Relaxed point defects in Zn2Si2As3P (C2)

Each is one defect in a periodic cell, named by the atoms that it adds and removes. Nearby atoms may have rearranged, and its site needn't be the most stable one. Unless it was free, the lattice is the bulk crystal's, which may come from another functional.

One interstitial P atom (As18P7Si12Zn12, charge +2, atomic moments summing to 0.6 μB), loosely relaxed in r2SCAN+rVV10:
49
Lattice="-3.5347 8.3092 -4.9325 3.5347 8.3092 4.9325 5.005 0 -9.838" pbc="T T T"
As 2.65 4.227 -11.126
As 2.722 9.818 -11.127
Zn 0.84 8.411 -10.512
As 4.743 12.867 -9.644
Zn 3.252 5.532 -9.183
Zn 3.157 11.039 -9.094
As 1.409 7.009 -8.637
Si 5.581 2.854 -7.991
Si 5.547 8.35 -7.941
Si 5.545 14.09 -7.843
P 3.768 4.062 -7.427
P 3.777 9.609 -7.365
P 3.75 15.314 -7.326
Si 2.025 2.755 -6.871
Si 1.994 13.988 -6.852
Si 1.985 8.363 -6.821
As 0.196 4.191 -6.373
As 0.133 9.705 -6.309
As 6.18 6.94 -6.198
Zn 4.328 5.475 -5.659
Zn -1.723 8.305 -5.625
Zn 4.331 11.089 -5.643
As 2.483 6.932 -5.015
As 2.551 12.641 -5.029
As 2.527 1.532 -4.946
Zn 0.662 11.144 -4.483
Zn 6.781 8.289 -4.281
Zn 0.633 5.479 -4.228
As 4.872 4.229 -3.657
As 4.907 9.714 -3.742
As -1.136 7.022 -3.647
Si 3.167 8.26 -3.184
Si 3.087 14.012 -3.18
Si 3.046 2.873 -3.09
P 1.327 9.476 -2.75
P 1.248 4.078 -2.468
P 1.284 15.187 -2.488
P 1.68 11.531 -2.137
Si -0.515 13.94 -1.917
Si -0.514 2.848 -1.806
Si -0.504 8.411 -1.844
As 3.671 6.967 -1.309
Zn 1.807 5.541 -0.718
As 0.04 1.5 0.02
As 0.047 7.068 -0.002
Zn 1.447 11.283 0.142
Zn 4.305 8.286 0.611
As 2.365 4.221 1.244
As 2.44 9.646 1.41

One interstitial As atom (As19P6Si12Zn12, charge +1), relaxed in r2SCAN+rVV10:
49
Lattice="-3.5347 8.3092 -4.9325 3.5347 8.3092 4.9325 5.005 0 -9.838" pbc="T T T"
As 2.645 4.243 -11.163
As 2.585 9.773 -11.165
Zn 0.772 8.371 -10.426
As 4.984 7.068 -9.865
As 4.967 12.645 -9.876
Zn 3.197 5.551 -9.183
Zn 3.173 11.112 -9.215
As 1.364 6.989 -8.556
Si 5.565 8.491 -8.098
Si 5.514 13.959 -7.998
Si 5.506 2.957 -7.945
P 3.782 9.673 -7.456
P 3.751 4.221 -7.328
P 3.733 14.938 -6.986
Si 2.019 8.434 -6.824
Si 1.948 2.983 -6.721
Si 1.883 13.786 -6.646
As 6.216 7.036 -6.356
As 0.178 9.76 -6.254
As 0.114 4.313 -6.181
Zn -1.475 8.095 -5.748
Zn 4.349 11.075 -5.687
Zn 4.323 5.661 -5.497
As 7.986 8.034 -4.988
As 2.497 1.578 -4.922
As 2.54 7.182 -4.907
As 2.476 12.411 -4.859
Zn 0.766 5.659 -4.286
Zn 0.645 10.981 -4.211
As 4.876 4.24 -3.62
As -1.148 6.988 -3.627
As 4.795 9.903 -3.567
Zn 6.366 8.227 -3.34
Si 3.04 2.895 -3.067
Si 3.08 13.884 -3.13
Si 3.015 8.45 -2.992
P 1.311 15.127 -2.595
P 1.291 4.216 -2.549
P 1.208 9.641 -2.408
Si -0.531 3.008 -2.038
Si -0.493 13.925 -1.963
Si -0.579 8.413 -1.864
As 3.662 6.985 -1.255
Zn 1.79 5.568 -0.694
Zn 1.791 11.16 -0.712
As 0.431 1.901 -0.24
Zn 4.262 8.338 0.651
As 2.378 4.204 1.239
As 2.417 9.811 1.2

One interstitial As atom (As19P6Si12Zn12, charge +3), loosely relaxed in r2SCAN+rVV10:
49
Lattice="-3.5347 8.3092 -4.9325 3.5347 8.3092 4.9325 5.005 0 -9.838" pbc="T T T"
As 2.689 4.279 -11.176
As 2.616 9.737 -11.122
Zn 0.759 8.325 -10.543
As 4.992 1.53 -9.778
As 4.972 12.592 -9.842
Zn 3.175 11.085 -9.201
Zn 3.322 5.676 -9.076
As 1.247 7.008 -8.547
Si 5.584 8.309 -8.026
Si 5.469 13.987 -8.036
Si 5.561 2.868 -7.94
P 3.707 9.469 -7.572
P 3.721 15.217 -7.38
P 3.776 4.111 -7.335
Si 1.962 13.951 -6.829
Si 1.989 2.86 -6.686
Si 1.926 8.347 -6.742
As 6.11 6.948 -6.2
As 0.131 9.733 -6.182
Zn 4.595 10.583 -5.876
Zn 4.284 5.53 -5.526
Zn -1.738 8.342 -5.516
As 2.5 1.49 -4.864
As 2.472 7.021 -4.892
As 2.334 12.721 -4.799
Zn 6.77 8.273 -4.305
Zn 0.688 5.498 -4.221
Zn 0.653 10.982 -4.199
As 4.74 12.329 -4.157
As 4.869 4.181 -3.609
As -1.167 6.941 -3.628
As 4.862 9.658 -3.525
Si 3.042 2.829 -3.02
Si 2.95 8.331 -3.018
Si 2.887 14.083 -2.909
P 1.239 4.064 -2.454
P 1.223 9.618 -2.413
P 1.128 15.291 -2.355
Si -0.576 8.382 -1.874
Si -0.499 2.767 -1.849
Si -0.589 13.933 -1.847
As 3.602 12.514 -1.259
As 3.676 6.956 -1.234
Zn 1.837 5.467 -0.692
Zn 1.756 11.064 -0.651
As 0.073 7.037 -0.073
Zn 4.209 8.319 0.7
As 2.386 4.208 1.296
As 2.343 9.746 1.286

One interstitial As atom (As19P6Si12Zn12, charge -1), loosely relaxed in r2SCAN+rVV10:
49
Lattice="-3.5347 8.3092 -4.9325 3.5347 8.3092 4.9325 5.005 0 -9.838" pbc="T T T"
As 2.728 4.127 -11.127
As 2.563 9.765 -10.973
Zn 0.709 8.305 -10.478
As 4.968 7.057 -9.83
As 4.964 12.642 -9.827
As 3.97 1.869 -9.212
Zn 3.202 5.487 -9.136
Zn 3.235 11.111 -9.094
As 1.325 6.939 -8.577
Si 5.589 8.416 -7.992
Si 5.529 13.9 -7.92
Si 5.3 2.924 -7.688
P 3.84 9.649 -7.377
P 3.709 15.06 -7.232
P 3.629 4.312 -7.125
Si 2.044 8.426 -6.868
Si 1.885 2.924 -6.719
Si 1.899 13.861 -6.703
As 0.214 9.731 -6.309
As 6.2 7.043 -6.186
Zn -1.614 8.056 -5.79
Zn 4.358 11.027 -5.559
Zn 4.287 5.735 -5.425
As 2.459 1.54 -4.908
As 2.464 7.212 -4.907
As 2.455 12.454 -4.907
Zn 0.648 5.727 -4.391
Zn 0.547 11.023 -4.257
Zn 6.53 8.068 -4.01
As 4.903 4.246 -3.623
As -1.269 7.033 -3.623
As 4.706 9.737 -3.509
Si 3.043 2.922 -3.098
Si 3.024 13.86 -3.113
Si 2.877 8.431 -2.949
P 1.298 4.306 -2.692
P 1.217 15.061 -2.582
P 1.083 9.655 -2.436
Si -0.377 2.921 -2.126
Si -0.606 13.903 -1.895
Si -0.665 8.419 -1.824
As 3.558 12.554 -1.261
As 3.599 6.942 -1.243
Zn 1.728 5.488 -0.687
Zn 1.694 11.114 -0.718
As 0.956 1.863 -0.605
Zn 4.211 8.302 0.665
As 2.36 9.763 1.159
As 2.188 4.133 1.314

One interstitial As atom (As19P6Si12Zn12, charge -3), relaxed in r2SCAN+rVV10:
49
Lattice="-3.5347 8.3092 -4.9325 3.5347 8.3092 4.9325 5.005 0 -9.838" pbc="T T T"
As 2.652 9.759 -11.197
Zn 0.708 8.445 -10.543
As 4.959 6.994 -9.859
As 4.799 12.73 -9.698
Zn 3.136 5.484 -9.172
Zn 3.157 11.027 -9.209
As 1.253 6.984 -8.713
Si 5.555 2.79 -8.107
Si 5.494 8.282 -7.961
Si 5.414 14.056 -7.884
P 3.774 3.988 -7.459
P 3.752 9.611 -7.447
P 3.664 15.322 -7.369
Si 2 8.316 -6.909
Si 1.951 13.956 -6.876
Si 1.791 2.937 -6.82
As 0.155 9.65 -6.312
As 6.153 6.89 -6.188
As 6.091 12.511 -6.228
As 1.061 5.097 -6.077
Zn 4.308 5.426 -5.702
Zn -1.777 8.298 -5.628
Zn 4.251 11.048 -5.636
As 2.405 1.597 -4.952
As 2.545 7.012 -5.034
As 2.471 12.627 -5.023
Zn 0.708 11.024 -4.404
Zn 6.805 8.34 -4.333
Zn 0.086 4.97 -3.915
As 4.857 4.183 -3.688
As 4.931 9.731 -3.708
As -1.213 6.979 -3.624
As -1.107 12.458 -3.639
Si 3.074 8.386 -3.198
Si 3.038 2.855 -3.06
Si 3.028 13.774 -2.97
P 1.253 9.562 -2.626
P 1.268 15.108 -2.473
Si -0.632 3.026 -2.259
P 1.385 4.056 -2.254
As 2.721 11.48 -1.972
Si -0.519 8.384 -1.888
Si -0.524 13.892 -1.869
As 3.663 7.006 -1.368
Zn 1.875 5.589 -0.577
As -0.029 1.572 -0.183
Zn 1.943 11.717 0.229
Zn 4.265 8.244 0.652
As 2.299 9.55 1.236

One interstitial As atom (As19P6Si12Zn12, charge +2, atomic moments summing to 0.6 μB), loosely relaxed in r2SCAN+rVV10:
49
Lattice="-3.5347 8.3092 -4.9325 3.5347 8.3092 4.9325 5.005 0 -9.838" pbc="T T T"
As 2.841 4.324 -11.246
As 2.609 9.73 -11.119
Zn 0.764 8.303 -10.512
As 4.966 1.572 -9.809
As 4.991 12.602 -9.844
Zn 3.217 11.073 -9.21
Zn 3.193 5.561 -9.085
As 1.273 6.988 -8.526
As 1.389 12.491 -8.549
Si 5.58 8.275 -8.052
Si 5.535 13.998 -8.054
Si 5.506 2.868 -7.922
P 3.729 9.453 -7.577
P 3.749 15.212 -7.384
P 3.722 4.093 -7.319
Si 1.976 13.95 -6.822
Si 1.934 8.352 -6.74
Si 1.951 2.868 -6.631
As 6.108 6.952 -6.197
As 0.156 9.754 -6.171
As 0.064 4.219 -6.116
Zn 4.873 10.701 -6.147
Zn 4.287 5.512 -5.537
Zn -1.755 8.402 -5.531
As 2.49 7.028 -4.89
As 2.526 1.489 -4.839
As 2.162 12.771 -4.725
Zn 6.738 8.311 -4.308
Zn 0.696 5.534 -4.186
Zn 0.566 10.97 -4.152
As 4.418 12.061 -4.234
As -1.145 7.009 -3.66
As 4.811 9.695 -3.474
Si 3.109 2.837 -3.021
Si 2.932 8.332 -3.006
Si 2.914 14.073 -2.864
P 1.328 4.073 -2.471
P 1.207 9.61 -2.388
P 1.142 15.301 -2.335
Si -0.436 2.816 -1.923
Si -0.579 8.365 -1.842
Si -0.583 13.943 -1.835
As 3.687 6.964 -1.236
Zn 1.843 5.475 -0.683
Zn 1.763 11.068 -0.64
As 0.018 6.964 -0.056
Zn 4.235 8.313 0.713
As 2.329 4.212 1.327
As 2.358 9.722 1.271

One interstitial As atom (As19P6Si12Zn12, charge -2, atomic moments summing to 0.4 μB), relaxed in r2SCAN+rVV10:
49
Lattice="-3.5347 8.3092 -4.9325 3.5347 8.3092 4.9325 5.005 0 -9.838" pbc="T T T"
As 2.654 9.765 -11.171
Zn 0.711 8.44 -10.563
As 4.982 7.045 -9.852
As 4.778 12.722 -9.728
Zn 3.152 5.527 -9.179
Zn 3.109 11.047 -9.183
As 1.253 7.001 -8.724
Si 5.588 2.83 -8.038
Si 5.513 8.369 -7.983
Si 5.445 14.01 -7.908
P 3.774 4.002 -7.474
P 3.739 9.635 -7.436
P 3.685 15.267 -7.353
Si 1.986 8.329 -6.906
Si 1.929 13.95 -6.884
Si 1.818 2.916 -6.842
As 0.154 9.681 -6.315
As 6.15 6.922 -6.24
As 6.144 12.496 -6.214
As 1.074 5.079 -6.149
Zn 4.282 5.472 -5.728
Zn -1.69 8.24 -5.665
Zn 4.267 11.064 -5.633
As 2.405 1.579 -4.979
As 2.503 7.019 -5.015
As 2.465 12.62 -5.047
Zn 0.707 11.028 -4.392
Zn 6.747 8.253 -4.306
Zn 0.179 5.08 -3.977
As 4.798 4.208 -3.708
As 4.935 9.715 -3.718
As -1.106 12.476 -3.675
As -1.217 6.983 -3.621
Si 3.064 8.391 -3.192
Si 2.995 2.841 -3.082
Si 3.019 13.791 -3.027
P 1.248 9.572 -2.618
P 1.26 15.116 -2.506
P 1.249 3.998 -2.288
As 2.755 11.5 -2.032
Si -0.52 8.399 -1.888
Si -0.534 13.906 -1.894
Si -0.568 2.766 -1.821
As 3.636 6.997 -1.372
Zn 1.824 5.574 -0.636
As 0.042 1.418 0.003
Zn 1.925 11.729 0.122
Zn 4.234 8.263 0.63
As 2.356 9.689 1.311

One interstitial Zn atom (As18P6Si12Zn13, charge +2), relaxed in r2SCAN+rVV10:
49
Lattice="-3.5347 8.3092 -4.9325 3.5347 8.3092 4.9325 5.005 0 -9.838" pbc="T T T"
As 2.668 4.277 -11.245
As 2.62 9.731 -11.08
Zn 0.752 8.303 -10.509
As 4.98 12.601 -9.853
Zn 3.026 2.891 -9.282
Zn 3.197 5.619 -9.175
Zn 3.2 11.083 -9.143
As 1.318 6.986 -8.555
Si 5.468 14.009 -8.056
Si 5.529 8.411 -7.967
Si 5.618 2.851 -7.907
P 3.738 9.64 -7.367
P 3.715 15.195 -7.356
P 3.743 4.056 -7.317
Si 1.932 8.41 -6.786
Si 1.929 13.929 -6.8
Si 1.904 2.816 -6.656
As 0.089 4.216 -6.203
As 6.161 6.988 -6.213
As 0.106 9.769 -6.19
Zn -1.665 8.215 -5.646
Zn 4.251 11.08 -5.602
Zn 4.296 5.622 -5.527
As 2.443 7.064 -4.932
As 2.489 12.606 -4.925
As 2.494 1.483 -4.848
Zn 0.66 5.536 -4.262
Zn 6.699 8.255 -4.233
Zn 0.696 11.078 -4.239
As 4.868 4.204 -3.647
As -1.187 6.989 -3.633
As 4.801 9.682 -3.521
Si 3.032 13.929 -3.06
Si 3.043 2.866 -3.04
Si 2.92 8.334 -3.032
P 1.277 4.137 -2.484
P 1.23 15.161 -2.481
P 1.202 9.644 -2.447
Si -0.492 2.884 -1.967
Si -0.553 13.931 -1.872
Si -0.571 8.392 -1.848
As 3.65 6.977 -1.264
Zn 1.794 5.536 -0.671
Zn 1.78 11.076 -0.673
As 0.026 1.551 -0.015
As 0.018 7.069 0.007
Zn 4.206 8.294 0.691
As 2.375 4.225 1.284
As 2.357 9.741 1.263

One interstitial Si atom (As18P6Si13Zn12, charge +4), relaxed in r2SCAN+rVV10:
49
Lattice="-3.5347 8.3092 -4.9325 3.5347 8.3092 4.9325 5.005 0 -9.838" pbc="T T T"
As 2.773 4.315 -11.202
As 2.615 9.73 -11.07
Zn 0.751 8.311 -10.503
As 4.902 1.629 -9.837
As 4.979 12.582 -9.848
Si 2.953 2.9 -9.285
Zn 3.23 5.734 -9.149
Zn 3.207 11.079 -9.132
As 1.31 7.01 -8.544
Si 5.433 14.012 -8.069
Si 5.539 8.429 -7.964
Si 5.663 2.855 -7.891
P 3.699 3.985 -7.391
P 3.746 9.645 -7.352
P 3.711 15.177 -7.315
Si 1.914 8.435 -6.777
Si 1.915 13.914 -6.822
Si 1.88 2.797 -6.577
As 6.159 6.962 -6.249
As 0.072 9.781 -6.168
Zn -1.614 8.133 -5.657
Zn 4.234 11.106 -5.627
Zn 4.297 5.648 -5.508
As 2.432 7.069 -4.957
As 2.491 12.613 -4.925
As 2.49 1.455 -4.809
Zn 0.66 5.547 -4.278
Zn 6.709 8.126 -4.24
Zn 0.707 11.077 -4.243
As 4.861 4.182 -3.671
As -1.201 6.972 -3.602
As 4.894 9.639 -3.452
Si 2.879 8.318 -3.052
Si 3.04 13.934 -3.064
Si 3.04 2.863 -3.038
P 1.3 4.162 -2.504
P 1.198 9.656 -2.459
P 1.217 15.148 -2.491
Si -0.446 2.892 -2.035
Si -0.548 13.909 -1.872
Si -0.57 8.41 -1.846
As 3.667 6.997 -1.285
As 3.609 12.528 -1.274
Zn 1.804 5.549 -0.68
Zn 1.778 11.076 -0.685
As 0.06 7.105 0.001
Zn 4.189 8.279 0.696
As 2.358 9.745 1.24
As 2.391 4.228 1.27

One interstitial Si atom (As18P6Si13Zn12, charge +2), loosely relaxed in r2SCAN+rVV10:
49
Lattice="-3.5347 8.3092 -4.9325 3.5347 8.3092 4.9325 5.005 0 -9.838" pbc="T T T"
As 2.64 4.211 -11.158
As 2.625 9.745 -11.121
Zn 0.767 8.316 -10.541
As 5.016 1.513 -9.804
As 4.99 12.597 -9.825
Zn 3.415 5.691 -9.191
Zn 3.184 11.087 -9.192
As 1.294 6.975 -8.561
Si 5.566 2.857 -7.959
Si 5.582 8.375 -7.969
Si 5.507 13.979 -7.998
P 3.716 9.542 -7.496
P 3.769 4.097 -7.376
P 3.739 15.207 -7.385
Si 1.947 8.355 -6.759
Si 1.97 13.947 -6.823
Si 1.953 2.844 -6.742
As 0.087 4.198 -6.154
As 6.14 6.96 -6.192
As 0.133 9.727 -6.208
Zn 4.225 10.877 -5.735
Zn 4.291 5.537 -5.568
Zn -1.727 8.308 -5.561
As 2.508 1.497 -4.888
As 2.49 7.035 -4.899
As 2.43 12.625 -4.896
Zn 6.755 8.298 -4.274
Zn 0.699 5.527 -4.207
Zn 0.671 11.023 -4.241
Si 4.958 12.49 -3.982
As 4.867 4.194 -3.629
As -1.157 6.965 -3.624
As 4.859 9.698 -3.608
Si 3.045 2.835 -3.038
Si 2.996 8.358 -3.029
Si 2.943 13.97 -2.972
P 1.247 9.646 -2.453
P 1.253 4.079 -2.447
P 1.188 15.227 -2.409
Si -0.547 8.418 -1.888
Si -0.502 2.806 -1.839
Si -0.565 13.929 -1.849
As 3.69 6.968 -1.25
Zn 1.865 5.486 -0.685
Zn 1.759 11.057 -0.649
As 0.133 7.116 -0.061
Zn 4.226 8.317 0.698
As 2.386 4.205 1.299
As 2.366 9.757 1.303

One interstitial Si atom (As18P6Si13Zn12, charge +3, atomic moments summing to 0.6 μB), loosely relaxed in r2SCAN+rVV10:
49
Lattice="-3.5347 8.3092 -4.9325 3.5347 8.3092 4.9325 5.005 0 -9.838" pbc="T T T"
As 2.677 4.268 -11.206
As 2.618 9.725 -11.063
Zn 0.746 8.304 -10.506
As 4.984 12.599 -9.847
Si 3.038 2.848 -9.268
Zn 3.21 5.677 -9.161
Zn 3.207 11.087 -9.138
As 1.308 6.997 -8.548
Si 5.464 14.03 -8.072
Si 5.532 8.414 -7.968
Si 5.671 2.855 -7.885
P 3.74 4.026 -7.36
P 3.737 9.631 -7.37
P 3.708 15.19 -7.341
Si 1.922 8.42 -6.78
Si 1.916 13.924 -6.81
Si 1.878 2.827 -6.634
As 6.158 6.982 -6.224
As 0.1 9.788 -6.187
Zn -1.62 8.188 -5.658
Zn 4.214 11.084 -5.626
Zn 4.307 5.618 -5.521
As 2.487 1.478 -4.851
As 2.447 7.055 -4.949
As 2.487 12.612 -4.928
Zn 0.659 5.551 -4.266
Zn 6.692 8.214 -4.227
Zn 0.712 11.076 -4.241
As 4.866 4.195 -3.655
As -1.186 6.999 -3.617
As 4.8 9.702 -3.524
Si 3.036 2.867 -3.05
Si 3.031 13.933 -3.061
Si 2.894 8.285 -3.018
P 1.276 4.145 -2.493
P 1.207 9.643 -2.459
P 1.227 15.166 -2.487
Si -0.483 2.885 -2.002
Si -0.546 13.936 -1.864
Si -0.566 8.408 -1.845
As 3.644 6.961 -1.251
As 3.607 12.537 -1.265
Zn 1.781 5.523 -0.664
Zn 1.775 11.075 -0.685
As 0.023 1.572 -0.008
As 0.033 7.083 0.002
Zn 4.198 8.296 0.689
As 2.351 9.743 1.248
As 2.401 4.229 1.29

One interstitial Si atom (As18P6Si13Zn12, charge +1, atomic moments summing to 0.5 μB), relaxed in r2SCAN+rVV10:
49
Lattice="-3.5347 8.3092 -4.9325 3.5347 8.3092 4.9325 5.005 0 -9.838" pbc="T T T"
As 2.646 4.228 -11.123
As 2.639 9.726 -11.115
Zn 0.761 8.319 -10.531
As 5.005 1.514 -9.793
As 5.004 12.61 -9.83
Zn 3.196 11.099 -9.203
Zn 3.388 5.687 -9.119
As 1.339 7.034 -8.546
Si 5.58 8.389 -7.964
Si 5.511 13.974 -7.978
Si 5.585 2.853 -7.94
P 3.733 9.589 -7.472
P 3.728 15.186 -7.367
P 3.826 4.103 -7.339
Si 1.968 2.865 -6.832
Si 1.932 8.425 -6.764
Si 1.935 13.928 -6.832
As 0.097 4.192 -6.178
As 6.171 6.98 -6.192
As 0.099 9.754 -6.198
Zn 4.227 10.908 -5.692
Zn 4.313 5.57 -5.568
Zn -1.75 8.3 -5.582
As 2.496 1.514 -4.931
As 2.466 7.037 -4.937
As 2.384 12.599 -4.932
Zn 0.686 5.525 -4.231
Zn 6.74 8.289 -4.243
Zn 0.651 11.018 -4.221
Si 4.925 12.484 -3.937
As 4.859 4.197 -3.653
As -1.163 6.968 -3.63
As 4.816 9.641 -3.611
As -1.142 12.515 -3.62
Si 3.032 2.836 -3.062
Si 2.988 8.3 -3.03
Si 3.033 13.939 -3.048
P 1.24 4.081 -2.46
P 1.253 9.621 -2.453
P 1.239 15.201 -2.439
Si -0.538 8.394 -1.874
Si -0.533 13.949 -1.86
Si -0.516 2.815 -1.834
As 3.661 6.943 -1.235
Zn 1.844 5.462 -0.67
Zn 1.769 11.056 -0.66
As 0.123 7.094 -0.034
Zn 4.238 8.313 0.697
As 2.372 9.76 1.301

P in place of one Zn atom (As18P7Si12Zn11, charge +1), relaxed in r2SCAN+rVV10:
48
Lattice="-3.5347 8.3092 -4.9325 3.5347 8.3092 4.9325 5.005 0 -9.838" pbc="T T T"
As 2.641 4.165 -11.129
As 2.543 9.646 -11.096
P 0.64 8.215 -10.649
As 5.026 7.07 -9.789
Zn 3.237 5.527 -9.221
Zn 3.133 11.054 -9.124
As 1.349 6.999 -8.644
Si 5.629 13.757 -8.072
Si 5.469 2.825 -7.984
Si 5.572 8.435 -7.955
P 3.907 15.026 -7.469
P 3.718 4.106 -7.393
P 3.772 9.668 -7.353
Si 1.947 8.47 -6.821
Si 2.011 13.934 -6.776
Si 1.951 2.865 -6.745
As 0.125 4.235 -6.236
As 6.183 6.979 -6.193
As 0.101 9.783 -6.218
Zn 4.309 5.548 -5.625
Zn -1.734 8.303 -5.623
Zn 4.323 11.053 -5.526
As 2.493 7.052 -4.981
As 2.496 12.569 -4.919
As 2.512 1.715 -4.764
Zn 0.721 5.531 -4.262
Zn 6.756 8.271 -4.212
Zn 0.694 11.032 -4.234
As -1.169 6.927 -3.698
As 4.873 4.27 -3.628
As 4.894 9.711 -3.577
As -1.183 12.45 -3.609
Si 3.039 8.345 -3.068
Si 3.006 13.942 -3.096
Si 3 3.03 -2.942
P 1.218 9.566 -2.474
P 1.236 15.175 -2.475
P 1.209 4.228 -2.367
Si -0.518 2.867 -1.865
Si -0.567 8.285 -1.874
Si -0.548 13.91 -1.881
As 3.727 6.998 -1.25
Zn 1.822 11.028 -0.748
Zn 1.84 5.581 -0.577
As -0.018 12.475 -0.09
As -0.008 1.498 -0.016
Zn 4.294 8.368 0.692
As 2.41 9.778 1.266

As in place of one Zn atom (As19P6Si12Zn11, charge +3), relaxed in r2SCAN+rVV10:
48
Lattice="-3.5347 8.3092 -4.9325 3.5347 8.3092 4.9325 5.005 0 -9.838" pbc="T T T"
As 2.646 4.173 -11.129
As 2.673 9.809 -11.123
As 0.793 8.319 -10.492
As 4.991 12.606 -9.823
Zn 3.268 5.503 -9.233
Zn 3.206 11.11 -9.078
As 1.366 6.911 -8.519
Si 5.481 2.871 -8.039
Si 5.576 8.38 -7.974
Si 5.61 13.912 -7.952
P 3.733 4.113 -7.383
P 3.781 9.625 -7.392
P 3.756 15.189 -7.406
Si 1.949 2.858 -6.876
Si 1.987 8.443 -6.757
Si 1.919 13.939 -6.744
As 0.155 4.226 -6.206
As 6.168 6.972 -6.187
As 0.131 9.734 -6.202
Zn 4.296 5.557 -5.612
Zn -1.731 8.295 -5.611
Zn 4.304 11.067 -5.617
As 2.44 1.527 -4.907
As 2.491 7.044 -4.927
As 2.493 12.565 -4.94
Zn 6.714 8.35 -4.271
Zn 0.709 5.536 -4.239
Zn 0.689 11.056 -4.248
As 4.896 4.258 -3.653
As -1.152 6.978 -3.66
As 4.838 9.733 -3.662
As -1.17 12.475 -3.614
Si 3.011 8.389 -3.055
Si 2.97 13.885 -3.075
Si 3.114 2.879 -3.001
P 1.265 4.061 -2.5
P 1.227 9.647 -2.455
P 1.237 15.154 -2.439
Si -0.525 2.83 -1.886
Si -0.507 8.326 -1.865
Si -0.563 13.922 -1.856
As 3.631 6.972 -1.278
Zn 1.814 5.474 -0.683
Zn 1.805 11.086 -0.679
As 0 1.496 -0.025
As 0.035 7.029 0.005
Zn 4.176 8.223 0.709
As 2.386 9.753 1.267

Zn in place of one P atom (As18P5Si12Zn13, charge +1), loosely relaxed in r2SCAN+rVV10:
48
Lattice="-3.5347 8.3092 -4.9325 3.5347 8.3092 4.9325 5.005 0 -9.838" pbc="T T T"
As 2.629 9.715 -11.189
Zn 0.731 8.309 -10.588
As 4.913 12.563 -9.829
Zn 3.137 5.748 -9.414
Zn 3.157 10.99 -9.21
As 1.293 6.959 -8.557
Si 5.725 2.899 -8.059
Si 5.545 8.385 -8
Si 5.529 13.885 -7.975
Zn 3.743 3.955 -7.41
P 3.744 9.602 -7.407
P 3.745 15.131 -7.405
Si 1.765 2.902 -6.752
Si 1.945 8.383 -6.809
Si 1.962 13.886 -6.833
As 6.205 6.965 -6.252
As 0.119 9.728 -6.226
As 6.181 12.443 -6.193
Zn -1.726 8.263 -5.629
Zn 4.331 10.99 -5.602
Zn 4.366 5.751 -5.391
As 2.453 1.503 -4.956
As 2.577 12.564 -4.978
As 2.406 7.035 -4.935
Zn 0.625 5.475 -4.266
Zn 0.832 11.018 -4.297
Zn 6.745 8.311 -4.217
As 4.845 4.134 -3.68
As -1.195 6.936 -3.662
As -0.973 12.491 -3.714
As 4.847 9.718 -3.617
Si 3.001 2.807 -3.08
Si 3.031 8.342 -3.057
Si 2.992 13.884 -3.078
P 1.243 4.074 -2.484
P 1.246 9.593 -2.487
P 1.243 15.168 -2.484
Si -0.514 2.807 -1.888
Si -0.547 8.355 -1.916
Si -0.506 13.884 -1.892
As 3.681 6.933 -1.303
As 3.457 12.489 -1.256
Zn 1.857 5.476 -0.701
Zn 1.653 11.016 -0.672
As 0.024 1.498 -0.014
As 0.078 7.044 -0.041
Zn 4.209 8.265 0.663
As 2.367 9.73 1.258

Zn in place of one P atom (As18P5Si12Zn13, charge +3), loosely relaxed in r2SCAN+rVV10:
48
Lattice="-3.5347 8.3092 -4.9325 3.5347 8.3092 4.9325 5.005 0 -9.838" pbc="T T T"
As 2.615 9.724 -11.156
Zn 0.747 8.263 -10.585
As 4.962 12.568 -9.839
Zn 3.159 5.747 -9.421
Zn 3.192 11.01 -9.203
As 1.315 6.953 -8.549
Si 5.734 2.806 -8.067
Si 5.547 8.384 -7.997
Si 5.546 13.878 -7.968
Zn 3.729 4.066 -7.436
P 3.744 9.618 -7.407
P 3.745 15.118 -7.404
Si 1.945 8.384 -6.804
Si 1.945 13.878 -6.839
Si 1.75 2.802 -6.745
As 6.169 6.948 -6.252
As 0.092 9.733 -6.225
As 6.171 12.448 -6.174
Zn -1.715 8.24 -5.626
Zn 4.301 11.007 -5.61
Zn 4.328 5.72 -5.398
As 2.479 1.488 -4.96
As 2.532 12.563 -4.971
As 2.4 7.051 -4.924
Zn 0.782 11.016 -4.305
Zn 0.643 5.485 -4.243
Zn 6.735 8.261 -4.223
As 4.859 4.133 -3.694
As -1.186 6.958 -3.659
As 4.867 9.721 -3.655
As -1.044 12.526 -3.721
Si 3.005 2.809 -3.085
Si 3.02 8.357 -3.056
Si 2.998 13.883 -3.085
P 1.242 4.082 -2.482
P 1.245 9.641 -2.484
P 1.244 15.175 -2.483
Si -0.519 2.807 -1.88
Si -0.536 8.367 -1.914
Si -0.515 13.887 -1.886
As 3.676 6.959 -1.307
As 3.526 12.524 -1.248
Zn 1.843 5.49 -0.725
Zn 1.703 11.01 -0.656
As 0.005 1.481 -0.009
As 0.089 7.061 -0.046
Zn 4.208 8.243 0.659
As 2.397 9.73 1.26
